Relaxed structures from a DFT study of NH2NH adsorbed on Ru(0001) precovered with 5.9 NH per nm²

They can include metastable forms and reference structures, such as a clean host or a free molecule. Learned potentials proposed many of the starting structures, and made any amorphous part.

A slab (H9N8Ru64), relaxed in rev-vdW-DF2 with the first 32 atoms held:
81
Lattice="10.8425 0 0 -5.4212 9.3898 0 0 0 22.5" pbc="T T F"
Ru 0 1.565 6
Ru 2.711 1.565 6
Ru 5.421 1.565 6
Ru 8.132 1.565 6
Ru -1.355 3.912 6
Ru 1.355 3.912 6
Ru 4.066 3.912 6
Ru 6.777 3.912 6
Ru -2.711 6.26 6
Ru 0 6.26 6
Ru 2.711 6.26 6
Ru 5.421 6.26 6
Ru -4.066 8.607 6
Ru -1.355 8.607 6
Ru 1.355 8.607 6
Ru 4.066 8.607 6
Ru 1.355 0.783 8.138
Ru 4.066 0.783 8.138
Ru 6.777 0.783 8.138
Ru 9.487 0.783 8.138
Ru 0 3.13 8.138
Ru 2.711 3.13 8.138
Ru 5.421 3.13 8.138
Ru 8.132 3.13 8.138
Ru -1.355 5.477 8.138
Ru 1.355 5.477 8.138
Ru 4.066 5.477 8.138
Ru 6.777 5.477 8.138
Ru -2.711 7.825 8.138
Ru 0 7.825 8.138
Ru 2.711 7.825 8.138
Ru 5.421 7.825 8.138
Ru 5.432 1.546 10.243
Ru -2.689 6.278 10.237
Ru 2.696 6.257 10.233
Ru 2.72 1.529 10.268
Ru 8.124 1.546 10.268
Ru 0.008 1.562 10.254
Ru -1.338 3.926 10.252
Ru 1.327 3.927 10.277
Ru 4.088 3.916 10.28
Ru 6.765 3.923 10.278
Ru -0.002 6.228 10.288
Ru 5.41 6.249 10.283
Ru -4.059 8.622 10.282
Ru -1.358 8.632 10.279
Ru 1.373 8.611 10.275
Ru 4.054 8.6 10.266
Ru 2.677 3.123 12.308
Ru 8.153 3.124 12.345
Ru -2.713 7.834 12.348
Ru -0.002 7.811 12.305
Ru 5.414 7.856 12.305
Ru 6.868 0.741 12.387
Ru 9.407 0.714 12.376
Ru 5.452 3.207 12.438
Ru 1.339 5.466 12.385
Ru 2.702 7.887 12.398
Ru 1.434 0.719 12.473
Ru 4.023 0.738 12.476
Ru 0.005 3.177 12.473
Ru 4.111 5.446 12.461
Ru -1.329 5.483 12.488
Ru 6.697 5.472 12.46
N -0.045 1.474 13.593
N 5.514 1.538 13.593
N 2.677 6.296 13.631
N -1.409 3.889 13.697
N -2.745 6.346 13.655
N 5.412 4.694 13.81
N 2.728 1.044 14.085
N 2.716 2.462 14.389
H -0.114 1.419 14.616
H 5.572 1.496 14.617
H -1.427 3.877 14.724
H -2.747 6.315 14.68
H 2.679 6.339 14.655
H 5.454 4.73 14.835
H 2.726 0.464 14.934
H 1.865 2.738 14.898
H 3.562 2.75 14.899

A slab (H9N8Ru64), relaxed in rev-vdW-DF2 with the first 32 atoms held:
81
Lattice="10.8425 0 0 -5.4212 9.3898 0 0 0 22.5" pbc="T T F"
Ru 0 1.565 6
Ru 2.711 1.565 6
Ru 5.421 1.565 6
Ru 8.132 1.565 6
Ru -1.355 3.912 6
Ru 1.355 3.912 6
Ru 4.066 3.912 6
Ru 6.777 3.912 6
Ru -2.711 6.26 6
Ru 0 6.26 6
Ru 2.711 6.26 6
Ru 5.421 6.26 6
Ru -4.066 8.607 6
Ru -1.355 8.607 6
Ru 1.355 8.607 6
Ru 4.066 8.607 6
Ru 1.355 0.783 8.138
Ru 4.066 0.783 8.138
Ru 6.777 0.783 8.138
Ru 9.487 0.783 8.138
Ru 0 3.13 8.138
Ru 2.711 3.13 8.138
Ru 5.421 3.13 8.138
Ru 8.132 3.13 8.138
Ru -1.355 5.477 8.138
Ru 1.355 5.477 8.138
Ru 4.066 5.477 8.138
Ru 6.777 5.477 8.138
Ru -2.711 7.825 8.138
Ru 0 7.825 8.138
Ru 2.711 7.825 8.138
Ru 5.421 7.825 8.138
Ru 2.709 6.255 10.244
Ru 5.418 6.253 10.239
Ru 1.364 8.614 10.249
Ru 0.009 1.572 10.257
Ru 2.678 1.561 10.268
Ru 5.448 1.557 10.255
Ru 8.125 1.571 10.271
Ru -1.347 3.905 10.258
Ru 1.335 3.898 10.278
Ru 4.069 3.925 10.272
Ru 6.786 3.902 10.258
Ru -2.7 6.254 10.287
Ru -0.002 6.259 10.28
Ru -4.058 8.611 10.257
Ru -1.354 8.591 10.265
Ru 4.068 8.586 10.322
Ru 4.059 0.791 12.291
Ru 6.759 5.446 12.35
Ru 6.81 0.845 12.386
Ru 9.466 0.767 12.374
Ru 2.773 3.119 12.36
Ru 5.38 3.091 12.365
Ru 8.03 3.113 12.396
Ru 1.358 5.449 12.353
Ru 4.053 5.491 12.438
Ru -1.358 5.574 12.403
Ru -2.638 7.792 12.397
Ru -0.07 7.801 12.403
Ru 1.356 0.809 12.451
Ru 0.015 3.16 12.471
Ru 5.439 7.807 12.452
Ru 2.695 7.851 12.474
N -1.454 3.994 13.601
N -3.956 8.599 13.649
N 1.262 8.688 13.648
N -0.045 1.561 13.668
N 2.641 6.207 13.674
N 5.469 6.185 13.673
N 4.076 2.814 14.024
N 4.082 1.411 14.383
H -1.482 4.002 14.626
H -0.093 1.534 14.694
H 2.635 6.242 14.7
H 5.472 6.231 14.699
H -4.013 8.545 14.673
H 1.308 8.629 14.671
H 4.103 3.43 14.847
H 3.238 1.148 14.909
H 4.944 1.152 14.882

A slab (H9N8Ru64), relaxed in rev-vdW-DF2 with the first 32 atoms held:
81
Lattice="10.8425 0 0 -5.4212 9.3898 0 0 0 22.5" pbc="T T F"
Ru 0 1.565 6
Ru 2.711 1.565 6
Ru 5.421 1.565 6
Ru 8.132 1.565 6
Ru -1.355 3.912 6
Ru 1.355 3.912 6
Ru 4.066 3.912 6
Ru 6.777 3.912 6
Ru -2.711 6.26 6
Ru 0 6.26 6
Ru 2.711 6.26 6
Ru 5.421 6.26 6
Ru -4.066 8.607 6
Ru -1.355 8.607 6
Ru 1.355 8.607 6
Ru 4.066 8.607 6
Ru 1.355 0.783 8.138
Ru 4.066 0.783 8.138
Ru 6.777 0.783 8.138
Ru 9.487 0.783 8.138
Ru 0 3.13 8.138
Ru 2.711 3.13 8.138
Ru 5.421 3.13 8.138
Ru 8.132 3.13 8.138
Ru -1.355 5.477 8.138
Ru 1.355 5.477 8.138
Ru 4.066 5.477 8.138
Ru 6.777 5.477 8.138
Ru -2.711 7.825 8.138
Ru 0 7.825 8.138
Ru 2.711 7.825 8.138
Ru 5.421 7.825 8.138
Ru 2.721 1.546 10.246
Ru 5.432 1.543 10.246
Ru -1.349 3.918 10.249
Ru 1.342 3.925 10.247
Ru -2.687 6.272 10.232
Ru 2.702 6.263 10.238
Ru 8.115 1.55 10.277
Ru 0 1.559 10.266
Ru 4.081 3.911 10.288
Ru 6.777 3.918 10.279
Ru -0.012 6.242 10.291
Ru 5.414 6.261 10.275
Ru -4.057 8.598 10.26
Ru -1.355 8.629 10.286
Ru 1.367 8.61 10.26
Ru 4.047 8.591 10.273
Ru 9.499 0.743 12.319
Ru 1.355 0.751 12.347
Ru 2.636 3.11 12.311
Ru 5.404 7.895 12.323
Ru 0.01 3.137 12.359
Ru 8.163 3.085 12.366
Ru 5.445 3.204 12.443
Ru 1.362 5.452 12.354
Ru -2.708 7.812 12.351
Ru -0.027 7.804 12.375
Ru 3.957 0.759 12.496
Ru 6.803 0.808 12.46
Ru 4.117 5.448 12.462
Ru -1.33 5.473 12.488
Ru 6.713 5.467 12.461
Ru 2.745 7.823 12.485
N 5.401 1.606 13.636
N -1.333 3.812 13.673
N 2.701 6.182 13.666
N -2.737 6.323 13.667
N 1.321 8.59 13.652
N 5.423 4.7 13.796
N 2.545 1.025 14.052
N 2.555 2.436 14.387
H 5.44 1.568 14.663
H -1.371 3.8 14.698
H 2.708 6.21 14.692
H -2.749 6.298 14.693
H 1.299 8.588 14.679
H 5.441 4.719 14.823
H 2.518 0.428 14.888
H 1.68 2.713 14.852
H 3.378 2.695 14.949

A slab (H9N8Ru64), relaxed in rev-vdW-DF2 with the first 32 atoms held:
81
Lattice="10.8425 0 0 -5.4212 9.3898 0 0 0 22.5" pbc="T T F"
Ru 0 1.565 6
Ru 2.711 1.565 6
Ru 5.421 1.565 6
Ru 8.132 1.565 6
Ru -1.355 3.912 6
Ru 1.355 3.912 6
Ru 4.066 3.912 6
Ru 6.777 3.912 6
Ru -2.711 6.26 6
Ru 0 6.26 6
Ru 2.711 6.26 6
Ru 5.421 6.26 6
Ru -4.066 8.607 6
Ru -1.355 8.607 6
Ru 1.355 8.607 6
Ru 4.066 8.607 6
Ru 1.355 0.783 8.138
Ru 4.066 0.783 8.138
Ru 6.777 0.783 8.138
Ru 9.487 0.783 8.138
Ru 0 3.13 8.138
Ru 2.711 3.13 8.138
Ru 5.421 3.13 8.138
Ru 8.132 3.13 8.138
Ru -1.355 5.477 8.138
Ru 1.355 5.477 8.138
Ru 4.066 5.477 8.138
Ru 6.777 5.477 8.138
Ru -2.711 7.825 8.138
Ru 0 7.825 8.138
Ru 2.711 7.825 8.138
Ru 5.421 7.825 8.138
Ru 1.37 8.61 10.25
Ru 2.704 1.536 10.262
Ru 8.121 1.544 10.277
Ru 0.003 1.556 10.256
Ru 5.44 1.563 10.254
Ru -1.341 3.923 10.256
Ru 1.321 3.912 10.281
Ru 4.087 3.919 10.276
Ru 6.763 3.923 10.264
Ru -0.012 6.237 10.285
Ru 5.414 6.246 10.266
Ru -2.694 6.267 10.255
Ru 2.714 6.254 10.255
Ru -4.056 8.622 10.288
Ru -1.355 8.63 10.273
Ru 4.043 8.596 10.271
Ru 2.694 3.138 12.307
Ru 8.111 3.124 12.349
Ru 5.399 7.816 12.3
Ru 9.457 0.739 12.353
Ru 5.446 3.222 12.383
Ru 1.339 5.441 12.375
Ru 4.134 5.428 12.397
Ru 6.692 5.465 12.395
Ru -2.698 7.842 12.357
Ru -0.011 7.81 12.358
Ru 1.4 0.724 12.487
Ru 3.996 0.767 12.469
Ru 6.832 0.773 12.458
Ru -0.01 3.164 12.482
Ru -1.334 5.504 12.498
Ru 2.735 7.836 12.484
N -0.058 1.486 13.63
N 5.448 1.654 13.604
N 2.753 6.155 13.637
N -2.811 6.328 13.641
N -1.432 3.899 13.683
N 1.307 8.569 13.683
N 2.709 1.045 14.081
N 2.698 2.463 14.392
H 5.489 1.575 14.627
H -0.122 1.438 14.654
H -1.476 3.883 14.708
H 2.764 6.189 14.661
H -2.83 6.291 14.665
H 1.296 8.56 14.709
H 2.72 0.462 14.928
H 1.845 2.738 14.897
H 3.543 2.753 14.9

A slab (H6N6Ru64), relaxed in rev-vdW-DF2 with the first 32 atoms held:
76
Lattice="10.8425 0 0 -5.4212 9.3898 0 0 0 22.5" pbc="T T F"
Ru 0 1.565 6
Ru 2.711 1.565 6
Ru 5.421 1.565 6
Ru 8.132 1.565 6
Ru -1.355 3.912 6
Ru 1.355 3.912 6
Ru 4.066 3.912 6
Ru 6.777 3.912 6
Ru -2.711 6.26 6
Ru 0 6.26 6
Ru 2.711 6.26 6
Ru 5.421 6.26 6
Ru -4.066 8.607 6
Ru -1.355 8.607 6
Ru 1.355 8.607 6
Ru 4.066 8.607 6
Ru 1.355 0.783 8.138
Ru 4.066 0.783 8.138
Ru 6.777 0.783 8.138
Ru 9.487 0.783 8.138
Ru 0 3.13 8.138
Ru 2.711 3.13 8.138
Ru 5.421 3.13 8.138
Ru 8.132 3.13 8.138
Ru -1.355 5.477 8.138
Ru 1.355 5.477 8.138
Ru 4.066 5.477 8.138
Ru 6.777 5.477 8.138
Ru -2.711 7.825 8.138
Ru 0 7.825 8.138
Ru 2.711 7.825 8.138
Ru 5.421 7.825 8.138
Ru -1.347 3.911 10.248
Ru 6.775 3.901 10.249
Ru 2.719 6.26 10.249
Ru 5.411 6.258 10.243
Ru 1.369 8.612 10.249
Ru 0.008 1.569 10.257
Ru 2.69 1.562 10.282
Ru 5.439 1.555 10.27
Ru 8.125 1.565 10.277
Ru 1.339 3.897 10.269
Ru 4.066 3.922 10.284
Ru -2.695 6.254 10.285
Ru -0.007 6.261 10.277
Ru -4.064 8.613 10.256
Ru -1.352 8.612 10.266
Ru 4.065 8.588 10.326
Ru 4.056 0.836 12.312
Ru 2.731 3.116 12.326
Ru 5.419 3.079 12.323
Ru 9.472 0.768 12.38
Ru 6.784 0.882 12.404
Ru 8.042 3.127 12.39
Ru 1.353 5.447 12.353
Ru 6.765 5.442 12.354
Ru -1.355 5.57 12.403
Ru -2.629 7.802 12.393
Ru -0.082 7.809 12.398
Ru 1.38 0.817 12.463
Ru 0.016 3.166 12.473
Ru 4.05 5.45 12.461
Ru 2.709 7.841 12.481
Ru 5.432 7.803 12.46
N -1.447 3.997 13.614
N -3.949 8.595 13.641
N 1.259 8.695 13.614
N -0.034 1.563 13.667
N 2.635 6.193 13.678
N 5.471 6.169 13.671
H -1.473 4 14.639
H 1.225 8.704 14.639
H -0.054 1.545 14.693
H 2.618 6.193 14.704
H 5.486 6.174 14.697
H -3.937 8.569 14.666
